Relaxed surfaces of Ti19N16Ge4 (R-3m)

Miller indices refer to the conventional cell with roughly a = 3.0 Å, c = 159.3 Å. A slab's termination, or an adsorbate's site, needn't be the most stable one. Unless it was free, the lattice is the bulk crystal's, which may come from another functional.

A (0001) slab (4 Ge, 16 N and 19 Ti atoms), relaxed in PBEsol:
39
Lattice="2.9765 0 0 -1.4883 2.5777 0 0 0 65.5486" pbc="T T F"
Ge 0 0 7.126
Ti 1.488 0.859 9.383
N 0 1.718 10.495
Ti 0 0 11.718
N 1.488 0.859 12.943
Ti 0 1.718 14.17
N 0 0 15.382
Ti 1.488 0.859 16.603
N 0 1.718 17.823
Ti 0 0 18.964
Ge 1.488 0.859 21.042
Ti 0 0 23.13
N 0 1.718 24.265
Ti 1.488 0.859 25.473
N 0 0 26.7
Ti 0 1.718 27.932
N 1.488 0.859 29.135
Ti 0 0 30.34
N 0 1.718 31.56
Ti 1.488 0.859 32.774
N 0 0 33.989
Ti 0 1.718 35.208
N 1.488 0.859 36.414
Ti 0 0 37.616
N 0 1.718 38.848
Ti 1.488 0.859 40.075
N 0 0 41.283
Ti 0 1.718 42.419
Ge 1.488 0.859 44.506
Ti 0 1.718 46.585
N 0 0 47.725
Ti 1.488 0.859 48.946
N 0 1.718 50.167
Ti 0 0 51.379
N 1.488 0.859 52.606
Ti 0 1.718 53.83
N 0 0 55.054
Ti 1.488 0.859 56.166
Ge 0 1.718 58.423

A (1 0 -1 22) slab (20 Ge, 80 N and 95 Ti atoms), relaxed in PBEsol with the first 119 atoms held:
195
Lattice="2.9765 0 0 0 56.539 0 0 0 31.1514" pbc="T T F"
N 1.488 36.736 11.933
N 0 44.454 11.93
Ge 0 28.249 12.209
Ti 1.488 30.5 12.322
Ti 0 38.159 12.34
Ti 1.488 45.878 12.337
N 0 17.172 12.491
N 1.488 19.752 12.488
N 0 22.342 12.481
N 1.488 24.921 12.478
Ti 0 1.448 12.599
Ti 1.488 4.039 12.592
Ti 0 6.621 12.588
Ti 1.488 9.14 12.606
Ti 1.488 55.477 12.578
Ge 1.488 13.905 12.739
N 1.488 39.593 12.743
N 0 47.324 12.735
N 0 31.858 12.752
Ti 0 41.026 13.146
Ti 1.488 48.765 13.136
Ti 1.488 33.287 13.157
N 1.488 42.458 13.55
N 0 50.193 13.541
Ge 1.488 11.608 13.554
N 0 34.727 13.557
Ti 1.488 16.373 13.687
Ti 0 18.892 13.705
Ti 1.488 21.474 13.7
Ti 0 24.064 13.693
Ti 1.488 26.574 13.715
N 1.488 0.592 13.815
N 0 3.171 13.812
N 1.488 5.761 13.805
N 0 8.34 13.801
Ti 1.488 36.174 13.956
Ti 0 43.893 13.953
Ti 1.488 51.551 13.971
Ge 0 53.803 14.084
N 0 37.597 14.363
N 1.488 45.316 14.359
Ge 1.488 29.111 14.638
Ti 0 31.362 14.751
Ti 1.488 39.021 14.769
Ti 0 46.74 14.766
N 1.488 18.034 14.921
N 0 20.614 14.917
N 1.488 23.203 14.91
N 0 25.783 14.907
Ti 1.488 2.31 15.029
Ti 0 4.9 15.022
Ti 1.488 7.482 15.017
Ti 0 10.002 15.035
Ti 0 56.339 15.007
Ge 0 14.766 15.168
N 1.488 32.72 15.181
N 0 40.455 15.172
N 1.488 48.186 15.165
Ti 0 34.148 15.586
Ti 1.488 41.888 15.576
Ti 0 49.627 15.565
Ge 0 12.47 15.983
N 1.488 35.589 15.987
N 0 43.32 15.979
N 1.488 51.055 15.97
Ti 0 17.235 16.116
Ti 1.488 19.754 16.134
Ti 0 22.336 16.13
Ti 1.488 24.926 16.123
Ti 0 27.436 16.144
N 0 1.453 16.244
N 1.488 4.033 16.241
N 0 6.623 16.234
N 1.488 9.202 16.231
Ti 0 37.035 16.385
Ti 1.488 44.755 16.382
Ti 0 52.413 16.4
Ge 1.488 54.665 16.513
N 1.488 38.459 16.792
N 0 46.178 16.789
Ge 0 29.972 17.068
Ti 1.488 32.224 17.181
Ti 0 39.882 17.199
Ti 1.488 47.602 17.195
N 1.488 21.476 17.347
N 0 24.065 17.34
N 1.488 26.645 17.336
Ti 1.488 0.662 17.437
Ti 0 8.344 17.447
N 0 18.896 17.35
Ti 0 3.172 17.458
Ti 1.488 5.762 17.451
Ti 1.488 10.863 17.465
Ge 1.488 15.628 17.598
N 0 33.582 17.61
N 1.488 41.317 17.602
N 0 49.048 17.594
Ti 1.488 35.01 18.015
Ti 0 42.749 18.005
Ti 1.488 50.489 17.995
Ge 1.488 13.332 18.412
N 0 36.451 18.416
N 1.488 44.182 18.409
N 0 51.917 18.4
Ti 1.488 18.096 18.546
Ti 0 20.616 18.564
Ti 1.488 23.198 18.559
Ti 0 25.788 18.552
Ti 1.488 28.298 18.573
N 1.488 2.315 18.674
N 0 4.895 18.67
N 1.488 7.484 18.663
N 0 10.064 18.66
Ti 1.488 37.897 18.815
Ti 0 45.616 18.811
Ti 1.488 53.275 18.83
Ge 0 55.527 18.943
N 0 39.321 19.221
N 1.488 47.04 19.218
Ge 0 26.6 7.335
Ti 1.488 28.87 7.617
N 1.488 18.04 7.809
N 0 20.718 7.837
N 0 30.207 7.84
N 0 15.352 7.909
Ti 1.488 31.587 8.429
Ti 0 17.199 8.641
Ti 1.488 19.757 8.601
N 0 33.057 8.679
Ti 1.488 14.714 8.823
Ti 0 22.23 8.899
Ti 1.488 24.889 8.86
Ti 1.488 34.445 9.23
N 0 35.899 9.446
Ge 1.488 27.361 9.735
Ti 0 29.653 9.936
N 0 24.107 10.001
Ti 1.488 37.277 10.023
N 1.488 16.287 10.082
N 0 18.888 10.059
N 1.488 21.49 10.079
Ge 0 12.93 10.165
N 1.488 31.022 10.339
N 0 38.76 10.265
Ti 0 32.434 10.761
Ti 1.488 40.141 10.833
Ge 0 10.675 11.102
N 1.488 33.881 11.127
N 0 41.609 11.062
Ti 1.488 23.252 11.241
Ti 0 15.519 11.317
Ti 1.488 18.016 11.261
Ti 0 20.607 11.275
Ti 0 25.731 11.326
Ti 0 35.331 11.537
Ti 1.488 42.975 11.645
N 0 56.215 11.677
N 0 27.56 19.474
Ti 1.488 40.8 19.507
Ti 0 48.445 19.614
Ti 0 1.505 19.825
Ti 0 11.717 19.834
Ti 1.488 3.984 19.911
Ti 0 6.63 19.876
Ti 1.488 9.22 19.89
Ge 0 16.561 20.049
N 1.488 49.895 20.024
N 0 42.166 20.089
Ti 1.488 43.634 20.318
Ti 0 51.341 20.39
N 1.488 52.754 20.812
N 0 45.016 20.887
Ge 0 14.307 20.986
N 0 3.13 21.15
N 1.488 5.746 21.072
N 0 8.348 21.092
N 1.488 10.95 21.07
Ti 1.488 46.498 21.128
Ti 0 54.123 21.216
Ge 1.488 56.414 21.417
N 0 47.876 21.705
Ti 1.488 49.331 21.921
Ti 1.488 2.348 22.291
Ti 0 5.006 22.252
Ti 1.488 12.522 22.328
Ti 0 10.037 22.51
N 0 50.719 22.472
Ti 1.488 7.479 22.551
Ti 1.488 52.189 22.722
N 0 11.885 23.243
N 0 6.518 23.315
N 1.488 9.196 23.342
N 0 53.569 23.312
Ti 1.488 54.906 23.534
Ge 0 0.636 23.816

A (1 0 -1 16) slab (20 Ge, 80 N and 95 Ti atoms), relaxed in PBEsol:
195
Lattice="2.9765 0 0 0 55.0303 0 0 0 31.0219" pbc="T T F"
Ti 0 37.809 7.734
N 0 22.272 8.024
N 1.488 39.08 8.057
N 1.488 24.956 8.199
N 0 27.618 8.502
Ge 0 33.383 8.558
Ti 0 40.432 8.763
Ti 1.488 21.545 8.871
Ti 0 24.034 8.942
Ti 1.488 35.587 8.914
N 1.488 41.827 9.069
Ti 1.488 26.583 9.16
N 0 36.884 9.506
Ti 0 29.012 9.717
Ti 0 43.122 9.73
Ge 0 19.616 10.008
Ti 1.488 31.625 9.951
Ti 1.488 38.252 10.086
N 1.488 44.569 10.057
N 0 6.371 10.171
N 1.488 22.981 10.279
N 0 25.575 10.525
N 0 39.682 10.599
Ge 0 17.269 10.707
Ti 0 45.899 10.698
N 1.488 28.163 10.816
Ti 1.488 5.544 10.987
N 0 30.767 11.015
Ge 1.488 34.02 11.028
N 1.488 47.328 11.005
Ti 1.488 41.084 11.125
Ti 0 7.871 11.387
Ti 0 22.093 11.436
Ti 0 36.249 11.478
N 0 0.227 11.635
Ti 1.488 24.579 11.627
N 0 42.448 11.601
Ti 1.488 10.51 11.729
Ti 0 48.654 11.653
Ti 0 27.162 11.896
Ti 1.488 1.29 12.043
Ti 0 13.091 11.982
N 1.488 50.1 11.967
Ti 1.488 15.637 12.11
N 1.488 37.541 12.052
Ti 1.488 43.82 12.099
Ti 1.488 29.801 12.166
Ge 0 3.612 12.252
N 1.488 6.962 12.452
Ti 0 32.271 12.485
Ge 1.488 20.299 12.609
Ti 0 38.939 12.571
N 0 45.221 12.57
Ti 0 51.424 12.607
N 0 9.577 12.694
N 0 23.611 12.771
N 1.488 12.143 12.963
N 1.488 26.203 13.021
N 1.488 52.848 12.959
N 1.488 40.329 13.098
Ti 1.488 46.61 13.05
N 0 14.727 13.193
Ge 1.488 17.939 13.228
N 0 28.778 13.295
Ti 0 54.25 13.351
N 0 48.004 13.534
Ti 0 6.066 13.59
N 1.488 31.371 13.566
Ge 0 34.678 13.641
Ti 0 41.736 13.561
Ti 1.488 8.597 13.841
N 1.488 0.681 13.947
Ti 1.488 22.709 13.891
Ti 1.488 36.901 14.001
Ti 1.488 49.405 14.012
Ti 0 11.171 14.092
Ti 0 25.207 14.131
N 1.488 43.112 14.068
Ti 1.488 13.743 14.352
Ti 1.488 27.802 14.405
Ti 0 2.029 14.537
N 0 38.218 14.539
N 0 50.795 14.492
Ti 0 44.508 14.562
Ti 0 16.227 14.651
Ti 0 30.399 14.662
Ge 1.488 4.246 14.845
N 0 7.597 14.959
Ti 1.488 32.878 14.962
N 1.488 45.906 15.03
Ti 1.488 52.195 14.982
Ti 1.488 39.595 15.098
N 1.488 10.182 15.241
Ge 0 20.968 15.204
N 1.488 24.244 15.274
N 0 53.602 15.441
N 0 12.755 15.508
N 0 26.819 15.514
Ti 0 47.302 15.511
N 0 41.002 15.581
N 1.488 15.331 15.748
Ge 0 18.607 15.817
N 1.488 29.393 15.78
Ti 1.488 55.01 15.924
Ti 1.488 42.41 16.04
N 1.488 48.699 15.992
Ti 1.488 6.697 16.06
N 0 31.978 16.063
Ge 1.488 35.329 16.176
Ti 0 9.175 16.36
Ti 0 23.348 16.371
N 0 1.357 16.483
Ti 0 37.545 16.485
N 0 43.81 16.53
Ti 0 50.097 16.46
Ti 1.488 11.773 16.617
Ti 1.488 25.831 16.67
Ti 0 14.368 16.891
Ti 0 28.404 16.93
Ti 1.488 2.673 17.021
Ti 1.488 45.2 17.009
N 1.488 51.492 16.954
Ti 1.488 16.866 17.131
N 1.488 38.894 17.075
Ti 1.488 30.977 17.18
Ge 0 4.897 17.381
Ti 0 33.509 17.432
N 1.488 8.203 17.456
N 0 46.6 17.488
Ti 0 52.869 17.461
N 0 10.797 17.727
Ti 0 40.355 17.671
Ge 1.488 21.636 17.794
N 0 24.848 17.829
N 1.488 54.276 17.923
N 1.488 13.371 18.001
Ti 1.488 47.995 17.972
N 1.488 27.432 18.059
N 1.488 41.757 18.062
N 0 15.964 18.251
N 0 29.998 18.328
Ge 1.488 19.275 18.413
Ti 0 43.181 18.415
Ti 0 0.636 18.451
Ti 0 7.304 18.537
N 0 49.384 18.452
N 1.488 32.613 18.569
Ge 0 35.963 18.77
Ti 1.488 9.774 18.856
Ti 1.488 23.938 18.912
Ti 1.488 50.785 18.923
N 1.488 2.034 18.97
Ti 0 26.483 19.04
Ti 1.488 38.285 18.978
Ti 0 12.413 19.126
N 1.488 44.505 19.055
Ti 1.488 29.065 19.293
Ti 1.488 14.996 19.395
N 0 39.348 19.387
Ti 0 45.95 19.369
N 0 52.157 19.421
Ti 0 3.326 19.544
Ti 0 17.482 19.586
Ti 0 31.704 19.635
Ti 1.488 53.521 19.897
Ge 1.488 5.555 19.994
N 0 8.808 20.007
Ti 1.488 34.03 20.035
N 1.488 47.277 20.017
N 1.488 11.411 20.206
Ge 0 22.306 20.315
Ti 0 48.706 20.324
N 0 54.923 20.422
N 0 14 20.497
N 1.488 16.594 20.743
Ti 1.488 1.323 20.936
N 0 33.204 20.851
Ge 0 19.959 21.014
N 1.488 50.035 20.964
Ti 1.488 7.949 21.071
Ti 0 10.563 21.305
Ti 0 51.482 21.292
N 0 2.691 21.516
Ti 1.488 12.992 21.862
N 1.488 52.777 21.952
Ti 1.488 3.988 22.108
Ti 0 15.541 22.08
Ti 1.488 18.029 22.151
Ti 0 54.173 22.259
Ge 0 6.192 22.464
N 0 11.956 22.52
N 1.488 14.618 22.823
N 1.488 0.494 22.965
N 0 17.302 22.997
Ti 0 1.766 23.288

A (1 0 -1 19) slab (20 Ge, 80 N and 95 Ti atoms), relaxed in PBEsol with the first 129 atoms held:
195
Lattice="2.9765 0 0 -1.4883 55.7302 0 0 0 31.509" pbc="T T F"
N 1.488 47.126 11.541
Ge 0 14.241 11.731
Ti 1.488 40.819 11.676
N 1.488 34.507 11.812
Ti 0 48.531 12.009
Ti 0 18.995 12.072
N 0 42.234 12.141
Ti 1.488 21.511 12.199
Ti 0 24.091 12.308
Ti 0 35.916 12.279
Ti 1.488 26.679 12.413
Ti 0 29.186 12.544
N 1.488 49.959 12.47
Ti 1.488 43.648 12.606
Ti 1.488 2.381 12.669
N 1.488 37.338 12.742
Ti 0 4.887 12.799
Ti 1.488 7.475 12.905
Ti 0 51.38 12.933
Ti 0 10.055 13.013
Ti 1.488 12.571 13.141
N 0 45.062 13.072
Ti 0 38.765 13.204
N 0 20.601 13.377
N 1.488 52.79 13.4
Ge 1.488 17.326 13.482
N 1.488 23.178 13.486
Ti 1.488 46.477 13.537
N 0 25.766 13.592
Ge 0 31.679 13.577
N 1.488 28.343 13.701
N 1.488 40.17 13.672
Ti 1.488 33.924 13.788
Ti 0 54.128 13.889
N 1.488 3.978 13.976
N 0 47.881 14.005
Ge 0 0.642 14.1
N 0 6.555 14.085
Ti 0 41.574 14.14
N 1.488 9.143 14.191
Ge 1.488 14.996 14.196
N 0 11.72 14.3
N 0 35.262 14.277
Ti 1.488 19.75 14.536
Ti 1.488 49.286 14.474
N 1.488 42.99 14.605
Ti 0 22.266 14.664
Ti 1.488 36.671 14.744
Ti 1.488 24.846 14.772
Ti 0 27.434 14.878
N 0 50.714 14.935
Ti 1.488 29.941 15.009
Ti 0 3.136 15.133
Ti 0 44.403 15.071
N 0 38.093 15.207
Ti 1.488 5.642 15.264
Ti 0 8.23 15.37
Ti 1.488 52.136 15.398
Ti 1.488 10.81 15.478
N 1.488 45.817 15.536
Ti 0 13.326 15.606
Ti 1.488 39.52 15.668
N 1.488 21.356 15.841
Ge 0 18.081 15.946
N 0 53.545 15.865
N 0 23.933 15.951
Ge 1.488 32.434 16.042
Ti 0 47.232 16.001
N 1.488 26.521 16.056
N 0 40.925 16.137
N 0 29.098 16.166
Ti 0 34.679 16.253
N 0 4.734 16.441
Ti 1.488 54.883 16.354
N 1.488 48.636 16.47
Ge 1.488 1.397 16.565
N 1.488 7.311 16.55
Ti 1.488 42.329 16.605
N 0 9.898 16.656
Ge 0 15.751 16.66
N 1.488 36.017 16.742
N 1.488 12.475 16.765
Ti 0 50.041 16.938
Ti 0 20.505 17.001
Ti 1.488 23.021 17.129
N 0 43.745 17.07
Ti 0 25.601 17.237
Ti 0 37.426 17.209
Ti 1.488 28.189 17.343
N 1.488 51.469 17.399
Ti 0 30.696 17.473
Ti 1.488 45.158 17.536
Ti 1.488 3.891 17.598
Ti 0 6.397 17.729
N 1.488 38.848 17.672
Ti 1.488 8.986 17.834
Ti 0 11.565 17.943
Ti 0 52.891 17.863
N 0 46.572 18.001
Ti 1.488 14.081 18.07
Ti 0 40.276 18.133
N 0 22.111 18.306
N 1.488 54.3 18.329
Ge 1.488 18.836 18.411
N 1.488 24.689 18.415
N 0 27.276 18.521
Ge 0 33.189 18.507
Ti 1.488 47.988 18.466
N 1.488 29.853 18.63
N 1.488 41.68 18.601
Ti 1.488 35.434 18.718
Ti 0 55.638 18.818
N 1.488 5.489 18.906
N 0 49.392 18.935
Ge 0 2.152 19.029
N 0 8.066 19.015
N 1.488 10.653 19.121
Ge 1.488 16.506 19.125
Ti 0 43.084 19.07
N 0 13.23 19.23
N 0 36.772 19.206
Ti 1.488 50.796 19.403
Ti 1.488 21.26 19.465
N 1.488 44.5 19.535
Ti 0 23.776 19.593
Ti 1.488 26.356 19.702
Ti 0 28.944 19.807
Ti 1.488 31.451 19.938
N 0 52.224 19.864
Ti 0 34.62 7.524
N 1.488 35.912 7.79
Ti 0 37.305 8.441
Ge 0 30.158 8.616
N 0 19.001 8.681
N 1.488 21.678 8.728
N 1.488 38.725 8.704
Ti 1.488 32.412 8.808
N 0 24.338 8.874
N 0 33.746 9.325
Ti 0 40.051 9.328
Ti 0 20.804 9.523
Ti 1.488 18.316 9.558
Ti 1.488 23.352 9.605
N 1.488 41.523 9.634
Ti 1.488 35.149 9.838
Ti 0 25.8 10.003
Ti 1.488 28.424 10.081
N 0 36.611 10.296
Ti 0 42.88 10.262
N 1.488 44.326 10.549
Ge 0 16.49 10.822
Ti 1.488 38.044 10.774
N 1.488 19.825 10.908
N 0 22.421 11.024
Ge 1.488 30.904 11.004
N 1.488 25.006 11.151
N 0 27.608 11.193
N 0 39.427 11.216
Ti 0 45.663 11.193
Ti 0 33.177 11.321
N 0 3.157 11.801
Ti 0 45.954 19.878
Ti 0 4.63 20.021
Ti 1.488 7.102 20.214
Ti 0 9.747 20.295
Ti 1.488 53.643 20.295
Ti 1.488 12.333 20.422
Ti 0 14.831 20.475
N 1.488 47.301 20.515
N 0 30.671 20.802
Ti 0 48.773 20.82
N 0 55.037 20.779
Ge 0 19.66 20.898
Ti 0 0.657 21.24
N 0 6.195 21.414
Ge 1.488 2.934 21.54
N 1.488 8.812 21.452
N 1.488 50.126 21.458
N 0 11.411 21.584
N 1.488 14.011 21.676
Ge 0 17.368 21.74
Ti 0 51.571 21.738
N 1.488 52.933 22.349
Ti 1.488 5.365 22.521
Ti 0 8.02 22.598
Ti 0 54.39 22.663
Ti 1.488 10.479 23.003
Ti 1.488 15.526 23.002
Ti 0 13.036 23.074
N 0 0.013 23.311
Ti 1.488 1.338 23.592
N 0 9.486 23.725
N 1.488 12.16 23.87
N 0 14.85 23.888
Ge 0 3.592 23.971

A (0 1 -1 20) slab (20 Ge, 80 N and 95 Ti atoms), relaxed in PBEsol with the first 101 atoms held:
195
Lattice="2.9765 0 0 0 55.9879 0 0 0 29.5319" pbc="T T F"
Ti 1.488 18.287 11.577
N 1.488 24.612 11.811
N 1.488 2.569 11.925
Ge 0 11.01 11.939
N 0 16.867 12.022
Ti 0 50.397 12.002
Ti 1.488 8.834 12.14
Ti 1.488 47.9 12.099
Ti 1.488 42.742 12.242
Ti 0 45.301 12.164
Ti 0 23.194 12.257
Ti 0 40.164 12.313
Ti 0 1.146 12.369
Ti 1.488 37.585 12.384
Ti 1.488 15.505 12.486
Ti 1.488 32.427 12.526
Ti 0 35.026 12.461
N 0 7.473 12.604
Ti 0 29.93 12.624
Ge 0 13.329 12.687
N 1.488 21.77 12.7
N 1.488 55.715 12.814
Ti 1.488 6.053 13.048
Ti 0 20.34 13.142
N 0 48.788 13.289
Ti 0 54.362 13.28
N 0 43.626 13.429
N 1.488 46.208 13.359
N 0 4.631 13.493
N 1.488 41.057 13.503
Ge 1.488 52.117 13.459
N 1.488 18.918 13.586
Ge 0 27.419 13.619
N 1.488 35.91 13.649
N 0 38.48 13.575
N 0 33.328 13.72
Ti 1.488 25.174 13.798
N 1.488 30.748 13.79
Ti 1.488 3.208 13.937
Ti 0 17.495 14.03
N 0 23.821 14.265
N 0 1.778 14.378
Ge 1.488 10.219 14.392
N 1.488 16.075 14.475
Ti 1.488 49.606 14.455
Ti 0 8.043 14.593
Ti 1.488 44.51 14.617
Ti 0 47.109 14.553
Ti 1.488 22.402 14.71
Ti 0 41.951 14.695
Ti 1.488 0.355 14.822
Ti 0 36.794 14.837
Ti 1.488 39.372 14.766
Ti 0 14.714 14.939
Ti 1.488 34.235 14.915
Ti 0 31.636 14.979
N 1.488 6.682 15.057
Ge 1.488 12.538 15.14
Ti 1.488 29.139 15.077
N 0 20.979 15.154
N 0 54.924 15.267
Ti 0 5.262 15.502
Ti 1.488 19.549 15.595
N 1.488 47.997 15.742
Ti 1.488 53.571 15.734
N 0 45.417 15.812
N 1.488 3.839 15.946
N 1.488 42.835 15.883
Ge 0 51.326 15.913
N 0 18.127 16.039
N 1.488 37.688 16.028
N 0 40.265 15.957
Ge 1.488 26.628 16.073
N 0 35.119 16.103
N 0 29.957 16.243
N 1.488 32.537 16.173
Ti 0 24.383 16.252
Ti 0 2.417 16.39
Ti 1.488 16.704 16.484
N 1.488 23.03 16.718
N 1.488 0.987 16.832
Ge 0 9.428 16.845
N 0 15.284 16.928
Ti 0 48.815 16.908
Ti 1.488 7.252 17.046
Ti 1.488 46.318 17.006
Ti 1.488 41.16 17.148
Ti 0 43.719 17.07
Ti 0 21.611 17.163
Ti 0 38.581 17.219
Ti 1.488 36.003 17.29
Ti 0 55.551 17.275
Ti 1.488 13.923 17.392
Ti 1.488 30.845 17.433
Ti 0 33.444 17.368
N 0 5.89 17.51
Ti 0 28.348 17.53
Ge 0 11.747 17.593
N 1.488 20.188 17.607
N 1.488 54.133 17.721
Ti 1.488 4.47 17.955
Ti 0 24.586 7.52
N 1.488 23.29 7.765
Ti 0 21.888 8.398
N 1.488 20.474 8.642
N 1.488 47.813 8.645
N 0 50.501 8.64
Ge 0 28.994 8.664
N 0 45.218 8.738
Ti 1.488 26.754 8.836
N 1.488 42.63 8.792
N 0 39.966 8.878
Ti 0 19.146 9.239
N 0 25.417 9.338
Ge 1.488 11.733 9.436
Ti 0 48.651 9.432
N 1.488 17.671 9.516
Ti 1.488 46.093 9.505
Ti 1.488 51.156 9.532
Ti 1.488 40.961 9.625
Ti 0 43.523 9.577
Ti 0 9.559 9.799
Ti 1.488 24.004 9.83
Ge 1.488 14.189 9.93
Ti 0 16.38 10.023
Ti 0 38.508 9.991
N 1.488 8.222 10.075
Ti 1.488 30.691 10.144
Ti 0 33.237 10.201
Ti 1.488 35.831 10.154
N 0 22.546 10.267
N 0 0.31 10.51
Ti 0 6.85 10.701
Ti 1.488 21.125 10.721
N 1.488 49.614 10.838
Ti 1.488 55.232 10.841
N 0 47.026 10.942
N 1.488 5.377 11.007
N 1.488 44.435 11.028
Ge 0 52.937 10.969
N 0 19.711 11.147
Ge 1.488 28.229 11.059
N 1.488 39.272 11.141
N 0 41.833 11.074
N 1.488 34.114 11.245
N 0 36.689 11.165
Ti 0 25.96 11.339
N 0 31.53 11.292
Ti 0 4 11.602
Ti 0 18.757 17.93
N 0 47.215 18.236
Ti 0 52.785 18.193
N 1.488 44.631 18.273
N 0 3.046 18.385
N 1.488 39.472 18.433
N 0 42.051 18.361
N 1.488 17.38 18.525
N 1.488 34.311 18.544
N 0 36.905 18.509
Ge 1.488 50.516 18.476
Ge 0 25.809 18.571
N 0 31.734 18.627
Ti 1.488 23.513 18.691
N 1.488 29.142 18.704
Ti 1.488 1.632 18.81
Ti 0 15.907 18.831
N 0 22.447 19.022
N 0 0.212 19.265
Ti 0 45.506 19.328
Ti 1.488 42.931 19.406
Ti 1.488 48.055 19.39
Ti 0 6.377 19.509
N 1.488 14.535 19.457
Ti 1.488 37.763 19.526
Ti 0 40.35 19.478
Ge 1.488 8.569 19.602
Ti 0 13.198 19.733
Ti 0 35.09 19.689
Ti 1.488 54.741 19.701
N 1.488 5.086 20.016
Ti 1.488 27.598 20.004
Ge 1.488 11.024 20.096
Ti 0 30.096 20.102
Ti 1.488 32.645 20.059
N 0 53.328 20.194
Ti 0 3.611 20.292
Ti 1.488 51.992 20.695
N 0 33.621 20.809
N 1.488 2.283 20.89
N 0 28.259 20.899
N 1.488 30.953 20.911
Ge 0 49.75 20.867
Ti 0 0.869 21.134
N 1.488 55.455 21.767
Ti 0 54.159 22.011
